Relaxed structures from a DFT study of an interstitial N2 molecule in amorphous In-Ga-Zn oxide (In:Ga:Zn = 1:3:2)

They can include metastable forms and reference structures, such as a clean host or a free molecule. Learned potentials proposed many of the starting structures, and made any amorphous part.

A periodic cell (Ga36In12N2O96Zn24), relaxed in r2SCAN:
170
Lattice="12.777 0 0 0 12.777 0 0 0 12.777" pbc="T T T"
O 7.445 0.807 0.001
O 10.244 9.045 0.062
O 10.357 1.156 0.339
O 2.808 7.179 0.291
O 0.545 9.441 0.308
Ga 6.807 2.532 0.361
O 8.76 11.277 0.361
O 0.622 12.611 0.398
O 5.173 8.364 0.736
Ga 2.39 5.157 0.817
O 3.609 0.868 1.056
O 1.472 3.175 1.118
O 3.171 10.127 1.156
Zn 1.344 10.965 1.177
O 9.786 6.299 1.264
O 5.794 11.401 1.325
Ga 7.412 12.234 1.265
Zn 8.252 5.09 1.35
In 11.761 5.722 1.379
Zn 1.688 1.051 1.505
Ga 6.81 7.858 1.589
Ga 3.51 8.398 1.609
O 6.622 6.014 1.678
Zn 4.237 2.728 1.816
Zn 11.403 0.539 1.902
O 3.8 4.675 1.862
O 1.015 5.857 1.9
In 9.813 9.933 1.925
O 6.198 2.433 2.093
O 11.326 11.408 2.255
In 4.043 11.904 2.364
O 8.07 8.949 2.532
O 11.511 3.993 2.616
Ga 0.451 3.331 2.662
O 8.593 3.802 2.736
O 0.25 1.484 2.812
O 1.932 12.054 2.873
O 8.062 11.97 2.958
In 5.026 5.88 3.126
O 3.311 7.466 3.145
O 10.22 1.255 3.289
O 11.255 8.983 3.271
Ga 10.112 3.029 3.361
Ga 7.05 3.175 3.531
O 6.017 7.839 3.506
O 3.391 2.333 3.634
O 3.849 10.333 3.803
O 5.25 0.029 3.863
Ga 11.846 10.662 3.856
In 1.541 6.391 3.963
O 12.171 6.458 4.141
O 1.126 4.143 4.15
Ga 6.688 11.782 4.164
O 5.944 4.418 4.275
Zn 9.335 0.011 4.361
Zn 1.061 0.722 4.358
Zn 4.51 8.696 4.397
Ga 7.555 8.688 4.37
Ga 2.885 3.75 4.637
Ga 2.366 11.048 4.563
Ga 10.869 7.878 4.725
O 0.645 10.368 4.709
O 3.481 5.468 4.883
Zn 4.215 1.194 4.989
O 7.788 2.276 4.958
O 9.272 8.998 5.027
O 10.376 3.566 5.137
O 6.594 10.188 5.123
O 10.706 11.537 5.108
Ga 11.515 5.072 5.214
O 2.558 0.036 5.43
O 10.106 6.309 5.449
O 7.706 12.498 5.604
O 1.629 7.327 5.844
O 12.658 1.29 5.86
O 7.29 7.469 5.907
Ga 8.853 3.263 6.16
Zn 6.018 4.479 6.169
Zn 0.787 9.033 6.195
O 5.377 2.237 6.3
O 2.511 3.122 6.348
O 4.544 8.141 6.251
O 11.467 8.818 6.34
Ga 10.095 10.199 6.272
O 2.691 10.433 6.369
Ga 6.955 1.223 6.543
Ga 0.708 2.783 6.611
O 12.561 4.41 6.621
O 7.917 4.788 6.594
Ga 8.69 6.474 6.578
In 3.279 6.459 6.874
Ga 7.006 11.069 6.86
Ga 11.92 0.208 7.205
Ga 6.166 8.089 7.163
Ga 2.425 12.136 7.26
O 8.64 10.452 7.428
O 8.351 2.027 7.463
Ga 3.824 9.543 7.517
Zn 3.986 2.676 7.561
O 5.048 5.371 7.582
O 6.311 12.586 7.734
O 5.804 9.854 7.806
O 11.056 11.366 7.821
O 0.681 12.113 7.827
N 10.14 4.235 7.874
O 9.417 7.27 8.038
O 3.313 0.808 8.072
Zn 11.202 7.99 8.204
O 0.749 9.19 8.154
O 10.953 1.334 8.329
Zn 0.362 5.069 8.317
O 0.76 2.317 8.402
O 3.192 8.097 8.441
O 2.119 5.786 8.623
N 10.225 4.91 8.731
O 3.461 11.042 8.707
Ga 12.606 10.651 8.764
O 6.463 7.538 8.886
Zn 4.778 12.526 8.896
Ga 1.439 7.636 9.026
Zn 9.094 1.479 9.147
O 12.444 6.778 9.117
Ga 5.832 5.814 9.238
In 9.496 10.789 9.329
Zn 2.287 1.769 9.413
Ga 11.941 2.39 9.428
O 3.904 3.248 9.442
Zn 8.441 7.249 9.698
O 11.217 9.504 9.651
O 7.5 5.273 9.814
Zn 6.219 9.458 9.816
O 12.511 4.093 9.945
O 8.268 9.278 10.114
O 6.982 2.363 10.193
Zn 3.049 4.959 10.173
O 8.815 12.626 10.328
O 9.736 2.922 10.399
In 2.611 10.173 10.416
O 0.643 11.159 10.439
O 4.935 0.694 10.643
Ga 5.196 2.59 10.584
Ga 8.088 3.786 10.655
O 4.686 5.861 10.655
O 1.537 8.378 10.737
In 11.6 5.737 10.873
O 4.482 9.099 10.864
Zn 6.87 0.127 10.959
O 12.346 1.559 11.023
O 9.737 6.591 11.043
O 6.483 10.976 11.21
O 2.236 1.675 11.296
O 11.103 11.665 11.486
Ga 12.744 12.602 11.488
In 11.827 9.664 11.665
O 1.975 4.858 11.798
Zn 4.487 7.365 11.773
O 3.309 11.586 11.773
In 0.717 3.172 11.9
Ga 3.553 0.601 11.98
Zn 8.012 9.84 11.963
Ga 9.633 12.621 12.094
Zn 10.227 2.89 12.342
O 5.156 2.87 12.384
O 12.348 6.95 12.408
O 11.637 4.232 12.523
Ga 1.179 7.808 12.468
In 4.916 10.372 12.509
O 8.173 3.712 12.58
Ga 9.415 7.41 12.632
O 7.686 8.054 12.684

A periodic cell (Ga36In12N2O96Zn24), relaxed in HSE06:
170
Lattice="12.777 0 0 0 12.777 0 0 0 12.777" pbc="T T T"
O 7.425 0.799 0.012
O 10.269 9.038 0.07
O 10.345 1.15 0.338
O 2.795 7.177 0.283
O 0.535 9.441 0.281
Ga 6.796 2.525 0.364
O 8.761 11.271 0.356
O 0.646 12.601 0.391
O 5.18 8.354 0.727
Ga 2.387 5.159 0.82
O 3.614 0.852 1.057
O 1.465 3.159 1.129
O 3.176 10.102 1.144
O 9.812 6.282 1.242
Zn 1.36 10.952 1.157
O 5.785 11.385 1.31
Ga 7.403 12.214 1.256
Zn 8.26 5.091 1.354
In 11.775 5.686 1.354
Zn 1.692 1.025 1.532
Ga 6.818 7.862 1.586
Ga 3.518 8.378 1.596
O 6.633 6.025 1.68
Zn 4.233 2.726 1.821
O 3.808 4.682 1.844
Zn 11.372 0.537 1.919
O 1.013 5.84 1.911
In 9.818 9.911 1.919
O 6.199 2.465 2.098
O 11.295 11.4 2.265
In 4.04 11.875 2.352
O 8.074 8.955 2.531
O 11.516 3.982 2.61
Ga 0.451 3.316 2.671
O 0.246 1.471 2.83
O 8.596 3.818 2.753
O 1.945 12.039 2.855
O 8.036 11.986 2.952
In 5.029 5.88 3.098
O 3.324 7.439 3.125
O 10.21 1.272 3.304
O 11.245 8.975 3.274
Ga 10.111 3.043 3.375
Ga 7.049 3.199 3.537
O 6.02 7.84 3.501
O 3.397 2.352 3.639
O 3.825 10.311 3.791
O 5.222 12.77 3.85
Ga 11.828 10.651 3.857
In 1.545 6.376 3.965
O 1.124 4.136 4.152
O 12.188 6.453 4.176
Ga 6.678 11.786 4.163
Zn 9.324 0.002 4.348
O 5.951 4.455 4.272
Zn 1.021 0.719 4.391
Zn 4.498 8.679 4.389
Ga 7.548 8.686 4.367
Ga 2.359 11.05 4.551
Ga 2.875 3.748 4.652
Ga 10.877 7.867 4.726
O 0.633 10.389 4.704
O 3.468 5.462 4.897
Zn 4.207 1.182 4.966
O 7.774 2.302 4.963
O 9.264 8.961 5.031
O 10.374 3.577 5.148
O 6.61 10.195 5.122
O 10.671 11.508 5.088
Ga 11.519 5.074 5.235
O 2.534 0.03 5.42
O 10.112 6.307 5.45
O 7.684 12.513 5.596
O 1.651 7.346 5.817
O 12.64 1.294 5.897
O 7.282 7.466 5.913
Ga 8.841 3.271 6.159
Zn 6.045 4.589 6.153
Zn 0.784 9.038 6.184
O 5.361 2.189 6.287
O 4.545 8.149 6.251
O 11.46 8.823 6.331
Ga 10.079 10.181 6.252
O 2.499 3.103 6.35
O 2.69 10.444 6.364
Ga 6.949 1.227 6.549
Ga 0.702 2.784 6.633
O 12.566 4.411 6.634
O 7.936 4.809 6.604
Ga 8.704 6.499 6.576
In 3.273 6.477 6.87
Ga 7.009 11.077 6.856
Ga 6.16 8.096 7.162
Ga 11.925 0.225 7.256
Ga 2.417 12.134 7.252
O 8.648 10.47 7.417
O 8.352 2.028 7.456
Zn 3.989 2.651 7.545
Ga 3.821 9.55 7.507
O 5.054 5.413 7.58
O 6.327 12.582 7.747
O 5.802 9.86 7.796
O 11.061 11.382 7.83
O 0.684 12.117 7.84
N 10.134 4.239 7.89
O 9.431 7.288 8.034
O 3.308 0.791 8.067
O 0.716 9.181 8.147
Zn 11.219 8.006 8.213
Zn 0.364 5.08 8.329
O 10.956 1.347 8.367
O 0.76 2.316 8.418
O 3.176 8.107 8.417
O 2.122 5.799 8.617
N 10.23 4.908 8.741
O 3.457 11.034 8.704
Ga 12.606 10.657 8.769
O 6.47 7.552 8.884
Zn 4.776 12.521 8.886
Ga 1.439 7.645 9.023
O 12.451 6.784 9.131
Zn 9.085 1.496 9.157
Ga 5.84 5.835 9.24
In 9.496 10.798 9.31
Zn 2.298 1.762 9.413
O 3.914 3.233 9.43
Ga 11.953 2.399 9.451
Zn 8.458 7.261 9.693
O 11.215 9.531 9.664
O 7.495 5.286 9.83
Zn 6.219 9.461 9.807
O 12.508 4.102 9.949
O 8.28 9.299 10.106
O 6.976 2.377 10.188
Zn 3.057 4.949 10.164
O 8.822 12.615 10.333
O 9.715 2.938 10.408
In 2.617 10.187 10.415
O 0.651 11.171 10.435
O 4.938 0.682 10.641
Ga 5.195 2.573 10.579
O 4.683 5.867 10.641
Ga 8.07 3.795 10.669
O 1.563 8.389 10.726
In 11.61 5.736 10.877
O 4.478 9.103 10.861
Zn 6.87 0.11 10.975
O 12.361 1.57 11.041
O 9.763 6.604 11.039
O 6.477 10.96 11.215
O 2.241 1.661 11.295
O 11.123 11.684 11.499
Ga 12.762 12.611 11.493
In 11.816 9.699 11.667
O 1.994 4.828 11.805
Zn 4.471 7.367 11.759
O 3.32 11.579 11.774
In 0.735 3.162 11.918
Ga 3.557 0.596 11.987
Zn 8.01 9.837 11.956
Ga 9.638 12.61 12.096
Zn 10.228 2.882 12.333
O 5.154 2.851 12.375
O 12.38 6.913 12.408
Ga 1.177 7.818 12.446
O 11.65 4.216 12.513
In 4.912 10.359 12.502
O 8.154 3.708 12.586
Ga 9.436 7.409 12.63
O 7.712 8.057 12.694
